Relaxed surfaces of Cu7AcIn6O14 (R-3)

Miller indices refer to the conventional cell with roughly a = 9.0 Å, c = 17.3 Å. A slab's termination, or an adsorbate's site, needn't be the most stable one. Unless it was free, the lattice is the bulk crystal's, which may come from another functional.

A (12-32) slab (4 Ac, 28 Cu, 24 In and 56 O atoms), relaxed in r2SCAN with the first 56 atoms held:
112
Lattice="11.8786 0 0 -3.332 12.2037 0 0 0 25.6061" pbc="T T F"
O 5.004 1.135 10.687
O 8.313 3.125 10.72
O -0.899 4.818 10.813
O 4.974 8.289 10.801
O -1.118 11.751 10.813
O 2.033 6.552 10.852
O 7.818 10.071 11.082
Cu -0.161 10.255 11.222
Cu 9.134 1.631 11.34
In -0.122 6.789 11.333
Cu 2.601 11.908 11.303
In 2.973 1.508 11.401
Cu 0 3.314 11.41
Ac 5.939 3.314 11.41
In 8.906 5.119 11.418
In 2.88 8.535 11.365
Cu 2.745 4.996 11.479
Cu 5.945 6.923 11.516
In 5.667 10.296 11.454
In -3.21 12.042 11.486
Cu 8.708 8.576 11.597
O 0.729 8.76 11.737
O 9.845 0.075 11.967
O 0.899 1.809 12.006
O 9.664 7.08 12.006
O 3.573 10.542 12.018
O 3.566 3.502 12.1
O 6.875 5.492 12.133
O -0.067 6.308 13.474
O 3.242 8.298 13.507
O 3.236 1.257 13.588
O 9.023 4.72 13.6
O 5.91 9.99 13.6
O -3.037 11.724 13.639
O 6.08 3.039 13.869
Cu 9.979 3.224 14.009
Cu 0.863 4.877 14.09
Cu 4.063 6.803 14.127
In 6.686 11.961 14.12
In 1.142 1.504 14.152
In 3.929 3.264 14.241
In 9.781 6.68 14.188
Ac 0.869 8.486 14.196
Cu 6.808 8.486 14.196
In 3.836 10.292 14.205
In 6.931 5.011 14.273
Cu -2.325 10.168 14.266
Cu 0.875 12.095 14.303
Cu 6.97 1.545 14.384
O 10.869 1.729 14.524
O 7.926 0.049 14.793
O 1.834 3.511 14.805
O 4.775 5.248 14.754
O 7.707 6.981 14.793
O -1.504 8.674 14.886
O 1.805 10.664 14.919
O 10.061 3.165 8.032
O 6.647 8.135 8.031
O 0.898 11.898 8.036
O 0.993 4.871 8.132
O 3.856 6.557 8.108
O -1.768 10.228 8.067
O 7.162 1.361 8.167
Cu 4.835 5.068 8.508
Ac 7.776 10.188 8.519
In 5.089 1.5 8.581
In 8.046 3.222 8.608
Cu 7.58 6.7 8.628
Cu 1.894 3.395 8.719
In -1.026 4.999 8.691
In 1.877 6.685 8.727
In 4.708 8.392 8.702
Cu -0.923 8.74 8.665
Cu 1.733 10.384 8.691
In -1.105 12.084 8.712
Cu 11.015 1.768 8.765
O 5.825 3.562 8.836
Cu 4.563 12.033 8.791
O 8.685 5.339 9.148
O -0.27 7.084 9.142
O 2.88 1.91 9.164
O 2.603 8.803 9.157
O 0.06 0.272 9.281
O 5.373 10.482 9.268
O 1.435 1.318 16.338
O 6.749 11.527 16.326
O 4.206 2.996 16.449
O 3.929 9.889 16.442
O 7.078 4.715 16.465
O 10.002 6.46 16.459
O 0.983 8.237 16.77
Cu 7.672 10.032 16.841
Cu -1.086 11.971 16.816
Cu 5.076 1.416 16.915
Cu 7.732 3.06 16.941
In 2.101 3.407 16.904
In 4.932 5.115 16.879
In 7.834 6.801 16.915
Cu 4.914 8.405 16.887
In 4.582 11.919 16.895
Cu -0.771 5.099 16.978
In -1.238 8.578 16.998
In 1.72 10.299 17.025
Ac 10.911 1.612 17.087
Cu 1.974 6.731 17.098
O -0.354 10.438 17.439
O 8.576 1.572 17.539
O 2.952 5.243 17.498
O 5.816 6.929 17.474
O 0.161 3.665 17.575
O 8.626 8.635 17.574
O 2.578 12.105 17.57
